Relaxed structures from a DFT study of a free-standing (001) film of 6 cation layers cut from polar orthorhombic (Pca21) HfO2; polar axis c, 1×2 cell, with 2 × (OH⁻ added on the positive face and H⁺ added on the negative face), doped with 1 Ti for Hf per 52 Å² cell

They can include metastable forms, forms that only their symmetry keeps from distorting, and reference structures, such as a clean host or a free molecule. Many lattices were held, and may come from another functional. Learned potentials proposed many of the starting structures, and made any amorphous part.

A film (4 H, 23 Hf, 50 O and 1 Ti atoms), relaxed in r2SCAN+rVV10:
78
Lattice="5.0147 0 0 0 10.4495 0 0 0 30.4" pbc="T T F"
H 1.532 1.903 6.981
O 2.153 1.27 7.372
O 2.703 4.126 7.423
H 3.464 4.745 7.374
O 4.661 5.961 8.047
O 0.601 8.583 8.122
O 0.294 3.192 8.258
O 4.372 0.583 8.668
Hf 3.529 2.431 8.668
Hf 1.193 4.88 8.716
Hf 1.187 10.387 8.756
Hf 4.049 7.666 8.862
O 2.371 6.483 9.703
O 2.776 9.133 9.726
O 2.177 1.319 9.972
O 2.69 3.847 9.958
O 0.421 4.608 10.639
O 4.708 7.179 10.645
O 0.483 9.779 10.697
O 4.513 2.092 10.773
Hf 3.714 0.24 11.078
Hf 1.517 8.032 11.118
Hf 3.632 5.34 11.17
Hf 1.323 2.775 11.263
O 2.84 9.178 12.338
O 2.32 1.327 12.438
O 2.347 6.573 12.352
O 2.738 3.975 12.457
O 4.653 5.843 13.031
O 4.668 0.629 13.054
O 0.523 8.439 13.05
O 0.45 3.259 13.159
Hf 3.774 7.644 13.639
Hf 1.394 10.243 13.643
Hf 3.706 2.393 13.676
Hf 1.371 5.051 13.716
O 2.343 1.212 14.936
O 2.388 6.45 14.896
O 2.817 9.057 14.935
O 2.779 3.835 14.953
O 4.674 1.923 15.534
O 4.735 7.114 15.464
O 0.457 9.77 15.512
O 0.461 4.564 15.622
Hf 1.408 7.98 16.141
Hf 3.734 0.149 16.172
Hf 1.395 2.754 16.179
Hf 3.712 5.407 16.198
O 2.357 1.354 17.443
O 2.358 6.603 17.423
O 2.779 3.965 17.453
O 2.8 9.21 17.588
O 0.404 8.449 17.872
O 4.734 0.725 17.954
O 0.417 3.271 18.069
O 4.665 5.96 18.101
Hf 1.366 5.067 18.638
Hf 3.717 2.39 18.667
Hf 1.322 10.202 18.671
Hf 3.752 7.71 18.85
O 2.704 3.781 19.908
O 2.382 6.327 19.884
O 2.312 1.208 19.953
O 4.818 9.455 19.952
O 2.302 9.092 20.355
O 0.244 4.408 20.635
O 4.724 1.726 20.695
O 4.634 7.066 20.748
Hf 3.667 0.089 21.216
Hf 1.476 2.799 21.184
Hf 3.48 5.283 21.181
Ti 0.807 8.305 21.374
O 2.494 4.066 22.407
O 2.046 7.132 22.372
O 2.304 1.206 22.497
O 4.891 9.402 22.452
H 1.905 7.005 23.316
H 2.454 1.43 23.419

A film (4 H, 23 Hf, 50 O and 1 Ti atoms), relaxed in r2SCAN+rVV10:
78
Lattice="5.0147 0 0 0 10.4495 0 0 0 30.5" pbc="T T F"
H 1.528 1.903 7.025
O 2.15 1.27 7.414
H 3.462 4.745 7.418
O 2.7 4.127 7.465
O 4.659 5.961 8.094
O 0.602 8.58 8.167
O 0.293 3.194 8.303
O 4.372 0.583 8.705
Hf 3.527 2.431 8.71
Hf 1.192 4.881 8.761
Hf 1.185 10.386 8.799
Hf 4.049 7.667 8.909
O 2.37 6.483 9.752
O 2.776 9.133 9.774
O 2.177 1.318 10.013
O 2.689 3.847 9.999
O 0.419 4.608 10.685
O 4.708 7.178 10.69
O 0.481 9.778 10.739
O 4.513 2.088 10.817
Hf 3.711 0.238 11.124
Hf 3.631 5.34 11.215
Hf 1.515 8.032 11.165
Hf 1.322 2.774 11.305
O 2.346 6.573 12.403
O 2.837 9.177 12.39
O 2.317 1.324 12.478
O 2.737 3.974 12.494
O 4.667 0.627 13.098
O 4.648 5.845 13.082
O 0.516 8.437 13.094
O 0.45 3.259 13.203
Hf 3.705 2.392 13.716
Hf 3.772 7.644 13.692
Hf 1.389 10.239 13.689
Hf 1.372 5.053 13.758
O 2.34 1.208 14.97
O 2.777 3.838 14.981
O 2.381 6.453 14.958
O 2.81 9.053 14.991
O 4.733 7.121 15.523
O 4.664 1.919 15.581
O 0.451 9.761 15.561
O 0.456 4.567 15.657
Hf 3.722 0.14 16.218
Hf 1.396 2.753 16.208
Hf 3.715 5.409 16.243
Hf 1.403 7.985 16.209
O 2.357 1.347 17.468
O 2.781 3.965 17.461
O 2.355 6.607 17.501
O 2.784 9.211 17.661
O 0.394 8.436 17.949
O 4.744 0.711 17.985
O 0.432 3.281 18.084
O 4.648 5.951 18.173
Hf 3.735 2.383 18.654
Hf 1.378 5.081 18.671
Hf 1.304 10.19 18.752
Hf 3.749 7.708 18.946
O 2.748 3.782 19.873
O 2.293 1.268 19.971
O 2.356 6.292 20.018
O 4.782 9.458 20.02
O 2.3 9.135 20.47
O 0.282 4.412 20.596
O 4.757 1.789 20.678
O 4.539 6.98 20.817
Ti 3.594 5.19 20.979
Hf 1.503 2.838 21.156
Hf 3.671 0.165 21.267
Hf 0.789 8.277 21.616
O 2.682 4.341 22.252
O 2.305 1.386 22.52
O 4.735 9.629 22.601
O 1.696 7.203 22.953
H 1.97 6.317 23.2
H 2.377 1.467 23.475

A film (4 H, 23 Hf, 50 O and 1 Ti atoms), relaxed in r2SCAN+rVV10:
78
Lattice="5.0147 0 0 0 10.4495 0 0 0 30.4" pbc="T T F"
H 1.531 1.913 6.979
O 2.156 1.277 7.36
O 2.71 4.132 7.411
H 3.472 4.751 7.364
O 4.668 5.965 8.038
O 0.611 8.585 8.111
O 0.302 3.197 8.247
O 4.38 0.586 8.648
Hf 3.535 2.434 8.655
Hf 1.201 4.884 8.706
Hf 1.193 10.39 8.743
Hf 4.058 7.671 8.853
O 2.38 6.487 9.697
O 2.784 9.136 9.719
O 2.698 3.85 9.945
O 2.186 1.321 9.959
O 0.427 4.611 10.63
O 4.717 7.181 10.634
O 0.488 9.781 10.683
O 4.521 2.091 10.76
Hf 3.719 0.242 11.069
Hf 1.523 8.036 11.11
Hf 3.639 5.344 11.16
Hf 1.33 2.777 11.25
O 2.354 6.578 12.348
O 2.845 9.181 12.335
O 2.326 1.328 12.424
O 2.745 3.977 12.44
O 4.675 0.631 13.043
O 4.657 5.849 13.027
O 0.524 8.441 13.038
O 0.458 3.263 13.148
Hf 3.78 7.648 13.637
Hf 1.397 10.244 13.634
Hf 3.713 2.396 13.661
Hf 1.381 5.057 13.703
O 2.348 1.212 14.915
O 2.785 3.842 14.926
O 2.39 6.457 14.902
O 2.818 9.057 14.936
O 4.672 1.923 15.526
O 4.742 7.125 15.468
O 0.459 9.766 15.505
O 0.463 4.571 15.601
Hf 3.73 0.144 16.163
Hf 1.404 2.757 16.153
Hf 3.723 5.413 16.187
Hf 1.411 7.989 16.153
O 2.365 1.352 17.413
O 2.789 3.969 17.405
O 2.363 6.611 17.446
O 2.792 9.215 17.605
O 4.752 0.716 17.93
O 0.401 8.441 17.893
O 0.44 3.286 18.029
O 4.655 5.955 18.118
Hf 3.743 2.387 18.6
Hf 1.386 5.085 18.615
Hf 1.313 10.194 18.697
Hf 3.757 7.712 18.891
O 2.755 3.787 19.818
O 2.302 1.272 19.917
O 2.364 6.297 19.963
O 4.793 9.463 19.966
O 2.311 9.138 20.413
O 0.289 4.416 20.541
O 4.765 1.793 20.624
O 4.547 6.985 20.761
Ti 3.602 5.195 20.924
Hf 1.511 2.842 21.101
Hf 3.68 0.169 21.212
Hf 0.8 8.28 21.56
O 2.689 4.346 22.197
O 2.314 1.39 22.465
O 4.746 9.633 22.546
O 1.707 7.204 22.894
H 1.982 6.317 23.136
H 2.38 1.467 23.421

A film (4 H, 23 Hf, 50 O and 1 Ti atoms), relaxed in r2SCAN+rVV10:
78
Lattice="5.0147 0 0 0 10.4495 0 0 0 30.4" pbc="T T F"
H 1.497 1.932 7.01
O 2.116 1.301 7.406
H 3.423 4.775 7.409
O 2.661 4.156 7.457
O 4.622 5.989 8.076
O 0.559 8.616 8.156
O 0.255 3.221 8.305
O 4.333 0.619 8.714
Hf 3.485 2.464 8.704
Hf 1.153 4.912 8.754
Hf 1.146 10.42 8.793
Hf 4.006 7.694 8.891
O 2.332 6.513 9.735
O 2.739 9.164 9.764
O 2.139 1.353 10.005
O 2.655 3.88 9.993
O 0.384 4.641 10.678
O 4.67 7.205 10.668
O 0.448 9.814 10.729
O 4.472 2.121 10.833
Hf 3.675 0.268 11.114
Hf 1.471 8.061 11.148
Hf 3.596 5.371 11.208
Hf 1.288 2.806 11.303
O 2.313 6.61 12.384
O 2.805 9.202 12.384
O 2.278 1.346 12.468
O 2.701 4.008 12.488
O 4.629 0.637 13.1
O 4.616 5.881 13.077
O 0.47 8.465 13.051
O 0.42 3.292 13.197
Hf 3.676 2.412 13.695
Hf 3.724 7.685 13.676
Hf 1.357 10.243 13.682
Hf 1.341 5.096 13.754
O 2.404 6.476 14.925
O 2.314 1.214 14.955
O 2.745 3.848 14.971
O 2.737 9.023 15.009
O 4.651 1.931 15.542
O 4.827 7.163 15.505
O 0.43 9.736 15.544
O 0.423 4.601 15.644
Hf 3.702 0.151 16.182
Hf 1.358 2.782 16.182
Hf 3.667 5.44 16.216
Ti 1.291 8.016 16.172
O 2.348 1.402 17.436
O 2.29 6.691 17.401
O 2.738 4.022 17.451
O 2.818 9.271 17.617
O 0.415 8.46 17.803
O 4.73 0.759 17.945
O 0.387 3.316 18.068
O 4.583 5.981 18.116
Hf 1.314 5.121 18.624
Hf 1.337 10.255 18.646
Hf 3.7 2.42 18.667
Hf 3.71 7.751 18.821
O 2.31 1.233 19.933
O 2.65 3.833 19.881
O 2.233 6.421 19.921
O 4.91 9.444 19.931
O 2.426 9.105 20.308
O 4.72 1.75 20.651
O 0.202 4.411 20.665
O 4.541 7.023 20.697
Hf 3.735 0.092 21.209
Hf 1.461 2.8 21.168
Hf 3.411 5.289 21.173
Hf 0.928 8.19 21.376
O 2.29 1.15 22.445
O 2.489 4.017 22.406
O 2.207 6.899 22.475
O 4.869 9.44 22.473
H 2.38 1.297 23.39
H 2.067 6.606 23.38

A film (4 H, 23 Hf, 50 O and 1 Ti atoms), relaxed in r2SCAN+rVV10:
78
Lattice="5.0147 0 0 0 10.4495 0 0 0 30.4" pbc="T T F"
H 1.562 1.941 6.994
O 2.173 1.315 7.41
H 3.466 4.796 7.39
O 2.707 4.174 7.456
O 4.681 6.018 8.021
O 0.578 8.667 8.13
O 0.296 3.237 8.289
Hf 3.525 2.499 8.709
Hf 1.186 4.938 8.733
O 4.374 0.657 8.774
Hf 1.191 10.444 8.801
Hf 4.056 7.703 8.874
O 2.388 6.524 9.702
O 2.78 9.181 9.733
O 2.168 1.397 10.007
O 2.695 3.913 10
O 0.413 4.664 10.641
O 4.744 7.209 10.638
O 0.5 9.838 10.742
O 4.497 2.181 10.865
Hf 3.724 0.301 11.094
Hf 1.539 8.071 11.131
Hf 3.628 5.38 11.203
Hf 1.322 2.858 11.303
O 2.498 6.701 12.324
O 2.835 9.264 12.35
O 2.303 1.395 12.46
O 2.68 4.091 12.535
O 4.654 0.672 13.08
O 4.82 5.848 13.096
O 0.516 8.455 13.051
O 0.447 3.318 13.22
Hf 1.38 10.27 13.629
Hf 3.678 2.43 13.691
Hf 3.775 7.676 13.656
Ti 1.259 4.981 13.817
O 2.302 6.387 14.836
O 2.322 1.208 14.939
O 2.781 9.044 14.922
O 2.734 3.818 14.977
O 4.643 1.929 15.54
O 4.643 7.122 15.507
O 0.43 9.76 15.5
O 0.422 4.568 15.571
Hf 1.361 7.957 16.113
Hf 3.715 0.141 16.159
Hf 1.367 2.746 16.18
Hf 3.634 5.39 16.169
O 2.333 1.35 17.432
O 2.306 6.586 17.41
O 2.724 3.964 17.456
O 2.774 9.195 17.547
O 4.708 0.711 17.949
O 0.378 8.434 17.86
O 0.367 3.271 18.045
O 4.6 5.929 18.087
Hf 1.301 5.057 18.649
Hf 1.323 10.207 18.642
Hf 3.683 2.379 18.666
Hf 3.721 7.695 18.813
O 2.295 1.192 19.939
O 2.651 3.782 19.893
O 2.237 6.366 19.926
O 4.919 9.445 19.968
O 2.431 9.062 20.288
O 0.202 4.375 20.648
O 4.701 1.726 20.673
O 4.552 6.987 20.679
Hf 3.724 0.059 21.222
Hf 1.454 2.756 21.179
Hf 3.408 5.253 21.177
Hf 0.921 8.169 21.375
O 2.479 3.986 22.411
O 2.265 1.11 22.458
O 2.213 6.878 22.47
O 4.846 9.391 22.491
H 2.344 1.247 23.406
H 2.096 6.62 23.388

A film (4 H, 23 Hf, 50 O and 1 Ti atoms), relaxed in r2SCAN+rVV10:
78
Lattice="5.0147 0 0 0 10.4495 0 0 0 30.3" pbc="T T F"
H 1.476 1.973 6.987
O 2.118 1.324 7.319
H 3.458 4.782 7.311
O 2.696 4.165 7.361
O 4.656 6 7.978
O 0.277 3.233 8.134
O 0.629 8.592 8.117
O 4.361 0.596 8.524
Hf 3.534 2.454 8.588
Hf 1.178 4.905 8.644
Hf 1.175 10.427 8.694
Hf 4.041 7.695 8.807
O 2.366 6.505 9.642
O 2.783 9.172 9.679
O 2.177 1.339 9.927
O 2.668 3.856 9.89
O 4.538 2.101 10.621
O 0.39 4.62 10.56
O 4.698 7.207 10.59
O 0.475 9.837 10.647
Hf 3.705 0.291 11.027
Hf 1.505 8.071 11.037
Hf 3.604 5.351 11.107
Hf 1.317 2.796 11.203
O 2.339 6.626 12.28
O 2.827 9.234 12.277
O 2.371 1.424 12.42
O 2.647 4.024 12.382
O 4.665 0.72 13.003
O 4.647 5.863 12.952
O 0.506 8.491 12.975
O 0.28 3.273 13.09
Hf 3.773 7.665 13.549
Ti 3.767 2.361 13.646
Hf 1.353 5.06 13.642
Hf 1.409 10.284 13.567
O 2.808 3.791 14.826
O 2.387 6.443 14.812
O 2.82 9.066 14.845
O 2.37 1.22 14.852
O 4.68 1.941 15.383
O 4.735 7.12 15.379
O 0.474 9.787 15.425
O 0.49 4.57 15.546
Hf 3.747 0.16 16.065
Hf 1.426 2.754 16.066
Hf 3.72 5.392 16.093
Hf 1.412 7.983 16.05
O 2.386 1.368 17.341
O 2.782 3.968 17.344
O 2.367 6.605 17.341
O 2.814 9.217 17.468
O 4.761 0.736 17.837
O 0.413 8.448 17.782
O 0.426 3.273 17.966
O 4.651 5.942 18.003
Hf 1.359 5.068 18.542
Hf 3.736 2.396 18.579
Hf 1.363 10.23 18.556
Hf 3.755 7.708 18.735
O 2.339 1.206 19.848
O 2.695 3.801 19.794
O 2.273 6.375 19.843
O 4.962 9.472 19.884
O 2.473 9.075 20.205
O 4.742 1.739 20.579
O 0.241 4.387 20.563
O 4.588 7.006 20.596
Hf 3.762 0.075 21.139
Hf 1.493 2.774 21.082
Hf 3.451 5.267 21.09
Hf 0.96 8.187 21.291
O 2.522 3.997 22.317
O 2.301 1.13 22.368
O 2.249 6.898 22.386
O 4.883 9.406 22.408
H 2.386 1.281 23.313
H 2.147 6.658 23.311

A film (4 H, 23 Hf, 50 O and 1 Ti atoms), relaxed in r2SCAN+rVV10:
78
Lattice="5.0147 0 0 0 10.4495 0 0 0 30.4" pbc="T T F"
H 1.503 1.886 6.992
O 2.132 1.261 7.383
O 2.658 4.16 7.422
H 3.415 4.775 7.372
O 0.247 3.26 8.235
O 4.587 6.04 8.195
O 0.39 8.554 8.306
O 4.401 0.632 8.703
Hf 3.507 2.452 8.664
Hf 1.171 4.922 8.744
Hf 1.188 10.366 8.783
Ti 4.06 7.608 9.007
O 2.352 6.501 9.73
O 2.794 9.092 9.667
O 2.162 1.321 9.959
O 2.656 3.858 9.95
O 0.408 4.629 10.656
O 4.665 7.216 10.687
O 0.53 9.827 10.743
O 4.486 2.123 10.782
Hf 3.725 0.245 11.062
Hf 1.521 8.037 11.098
Hf 3.608 5.347 11.173
Hf 1.306 2.778 11.268
O 2.846 9.179 12.308
O 2.316 1.33 12.419
O 2.33 6.581 12.356
O 2.722 3.981 12.45
O 4.656 0.637 13.045
O 4.633 5.843 13.033
O 0.522 8.438 13.051
O 0.444 3.263 13.159
Hf 3.77 7.651 13.633
Hf 1.388 10.245 13.618
Hf 3.694 2.4 13.666
Hf 1.356 5.062 13.716
O 2.33 1.219 14.917
O 2.766 3.843 14.944
O 2.374 6.458 14.9
O 2.807 9.067 14.909
O 4.662 1.933 15.521
O 4.72 7.121 15.465
O 0.451 9.776 15.495
O 0.445 4.573 15.614
Hf 3.73 0.157 16.148
Hf 1.398 7.99 16.131
Hf 1.384 2.765 16.168
Hf 3.695 5.409 16.197
O 2.355 1.367 17.421
O 2.757 3.974 17.445
O 2.342 6.612 17.438
O 2.791 9.216 17.546
O 4.728 0.725 17.94
O 0.388 8.454 17.861
O 0.402 3.278 18.058
O 4.632 5.947 18.1
Hf 1.338 5.071 18.646
Hf 1.342 10.23 18.641
Hf 3.707 2.393 18.661
Hf 3.739 7.716 18.828
O 2.322 1.207 19.933
O 2.68 3.799 19.89
O 2.256 6.378 19.942
O 4.946 9.463 19.972
O 2.457 9.075 20.287
O 4.727 1.737 20.672
O 0.228 4.389 20.657
O 4.573 7.005 20.688
Hf 3.749 0.074 21.225
Hf 1.478 2.772 21.175
Hf 3.436 5.266 21.185
Hf 0.948 8.183 21.38
O 2.506 3.995 22.411
O 2.286 1.124 22.455
O 2.238 6.9 22.48
O 4.871 9.406 22.494
H 2.368 1.269 23.401
H 2.139 6.669 23.408

A film (4 H, 23 Hf, 50 O and 1 Ti atoms), relaxed in r2SCAN+rVV10:
78
Lattice="5.0147 0 0 0 10.4495 0 0 0 30.4" pbc="T T F"
H 1.515 1.647 6.998
H 3.468 4.688 7.304
O 2.702 4.086 7.399
O 2.161 1.109 7.477
O 4.722 6.044 7.988
O 0.257 3.231 8.225
O 0.706 8.667 8.345
O 4.563 0.619 8.584
Hf 3.517 2.407 8.654
Hf 1.19 4.888 8.68
Hf 4.065 7.705 8.867
Ti 1.143 10.403 8.868
O 2.405 6.499 9.671
O 2.858 9.179 9.761
O 2.68 3.841 9.929
O 2.191 1.284 9.954
O 0.41 4.624 10.602
O 4.717 7.194 10.64
O 4.503 2.088 10.721
O 0.526 9.863 10.734
Hf 3.702 0.241 11.113
Hf 3.622 5.354 11.15
Hf 1.524 8.073 11.066
Hf 1.309 2.777 11.227
O 2.328 6.599 12.318
O 2.824 9.19 12.349
O 2.304 1.35 12.427
O 2.716 3.991 12.429
O 4.627 5.854 13.013
O 0.497 8.457 13.027
O 4.641 0.652 13.066
O 0.423 3.276 13.114
Hf 3.755 7.657 13.623
Hf 1.373 10.252 13.629
Hf 3.683 2.421 13.668
Hf 1.349 5.068 13.686
O 2.316 1.23 14.921
O 2.748 3.854 14.933
O 2.359 6.463 14.882
O 2.793 9.072 14.92
O 4.648 1.947 15.523
O 4.707 7.129 15.456
O 0.437 9.782 15.498
O 0.427 4.576 15.588
Hf 3.714 0.167 16.148
Hf 1.385 7.994 16.129
Hf 1.371 2.776 16.165
Hf 3.684 5.418 16.184
O 2.342 1.376 17.422
O 2.745 3.984 17.437
O 2.331 6.618 17.429
O 2.781 9.225 17.55
O 4.716 0.734 17.94
O 0.379 8.46 17.861
O 0.389 3.289 18.052
O 4.622 5.956 18.09
Hf 1.327 5.08 18.641
Hf 1.329 10.238 18.641
Hf 3.695 2.402 18.657
Hf 3.729 7.724 18.825
O 2.309 1.216 19.933
O 2.668 3.807 19.886
O 2.249 6.385 19.934
O 4.931 9.471 19.971
O 2.443 9.084 20.289
O 4.714 1.747 20.671
O 0.217 4.398 20.651
O 4.563 7.013 20.686
Hf 3.735 0.084 21.224
Hf 1.466 2.781 21.172
Hf 3.424 5.274 21.18
Hf 0.933 8.195 21.381
O 2.494 4.004 22.407
O 2.271 1.132 22.454
O 2.224 6.906 22.475
O 4.856 9.417 22.494
H 2.346 1.269 23.402
H 2.115 6.659 23.398
